Relaxed structures: In0.1875Al0.125Ga0.6875As0.6875P0.3125/In0.0625Al0.1875Ga0.75As0.8125P0.1875 on GaAs(001)

Each layer is strained to the substrate's lattice, and an alloy is one quasirandom cell.

Bulk In0.1875Al0.125Ga0.6875As0.6875P0.3125, strained in its (001) plane (2 Al, 11 As, 11 Ga, 3 In and 5 P atoms), relaxed in r2SCAN+rVV10:
32
Lattice="7.9917 0 0 0 7.9917 0 0 0 11.364" pbc="T T T"
Ga 3.951 4.049 0.73
Ga 3.987 7.94 0.679
Al 0.007 7.985 0.697
In 0.039 4.002 0.759
As 2.017 7.971 2.115
As 5.976 7.964 2.116
P 2.113 4.019 2.201
As 5.877 4.023 2.199
Ga 2.063 2.026 3.481
Ga 5.933 1.99 3.521
Ga 2.052 5.969 3.562
Al 5.951 6.001 3.612
As 0.014 2.015 4.798
P 0.017 5.975 4.792
As 3.982 1.997 5.003
P 3.983 5.99 4.995
In 0.046 4.044 6.405
Ga 3.953 4.043 6.404
In 0.008 7.944 6.353
Ga 3.984 7.941 6.354
P 2.101 4.019 7.884
As 5.897 4.016 7.878
As 2.104 7.973 7.866
As 5.884 7.969 7.862
Ga 2.053 2.033 9.203
Ga 5.939 1.995 9.247
Ga 2.089 5.963 9.26
Ga 5.898 5.994 9.304
As 0.014 1.925 10.565
As 0.01 6.068 10.568
As 3.979 2.014 10.708
P 3.978 5.978 10.703

A superlattice of the two layers (9 Al, 35 As, 33 Ga, 6 In and 13 P atoms), relaxed in r2SCAN:
96
Lattice="7.9917 0 0 0 7.9917 0 0 0 33.9351" pbc="T T T"
Al 7.962 0.016 0.717
In 0.006 3.988 0.743
Ga 3.981 4.029 0.749
Ga 4.011 7.964 0.73
As 2.003 7.983 2.117
P 2.101 4.012 2.179
As 5.884 4.035 2.242
As 5.979 7.954 2.18
Ga 2.055 2.033 3.492
Ga 5.937 1.994 3.556
Ga 2.044 5.966 3.557
Al 5.956 6 3.663
As 0.019 2.019 4.832
P 0.028 5.974 4.827
As 3.974 2.003 5.021
P 3.97 5.988 5.013
In 0.046 4.044 6.442
Ga 3.946 4.046 6.425
In 0.012 7.946 6.388
Ga 3.977 7.942 6.373
P 2.106 4.023 7.916
As 5.888 4.019 7.907
As 2.111 7.976 7.9
As 5.877 7.968 7.89
Ga 2.061 2.04 9.233
Ga 5.932 1.996 9.281
Ga 2.097 5.964 9.293
Ga 5.891 5.995 9.341
As 0.019 1.93 10.583
As 0.015 6.065 10.59
As 3.974 2.019 10.755
P 3.975 5.975 10.755
In 0.05 4.001 12.147
Ga 3.983 7.943 12.092
Al 0.018 7.988 12.067
Ga 3.945 4.047 12.162
As 1.998 7.971 13.521
As 6.003 7.971 13.484
P 2.094 4.019 13.638
As 5.902 4.014 13.6
Ga 2.033 2.012 14.911
Ga 5.978 1.973 14.914
Ga 2.027 5.983 14.993
Al 5.985 6.016 14.973
As 0.006 1.993 16.307
P 4.028 6.017 16.33
P 7.978 6 16.28
As 4.009 1.975 16.354
Al 7.981 4.059 17.644
Ga 4.026 4.051 17.68
Ga 4.055 7.936 17.734
Al 7.944 7.93 17.674
As 1.993 4.094 19.032
As 1.985 7.893 19.025
As 6.018 4 19.108
P 6.018 7.98 19.1
Ga 6.039 1.947 20.497
In 1.954 1.987 20.539
Ga 1.997 6.006 20.534
Ga 6.002 6.038 20.485
As 4.015 6.01 21.925
As 7.978 6.001 21.933
As 4.1 1.98 21.98
P 7.88 1.975 21.991
Ga 4.022 4.004 23.338
Al 7.964 3.954 23.299
Ga 7.931 0.025 23.351
Ga 4.055 7.982 23.384
As 1.991 0.007 24.725
As 1.987 3.985 24.718
As 6.004 3.999 24.744
P 5.999 7.987 24.745
Ga 5.993 1.952 26.107
Ga 1.99 5.998 26.144
Ga 5.999 6.038 26.094
Ga 1.997 1.99 26.156
As 4.014 1.987 27.548
As 4.025 6.003 27.527
As 7.958 6.01 27.537
As 7.971 1.981 27.558
Ga 4.032 4.001 28.945
Al 7.962 4.007 28.93
Ga 4.058 7.986 28.968
Al 7.923 7.979 28.983
As 1.991 4.071 30.294
As 2.003 7.914 30.276
P 5.98 0.01 30.384
As 6.005 3.981 30.403
Ga 6.003 1.943 31.812
In 1.964 1.981 31.829
Ga 2.011 6.008 31.763
Ga 5.979 6.043 31.751
As 7.989 6.089 33.143
As 3.995 5.996 33.205
P 7.878 1.902 33.252
As 4.079 2.001 33.318
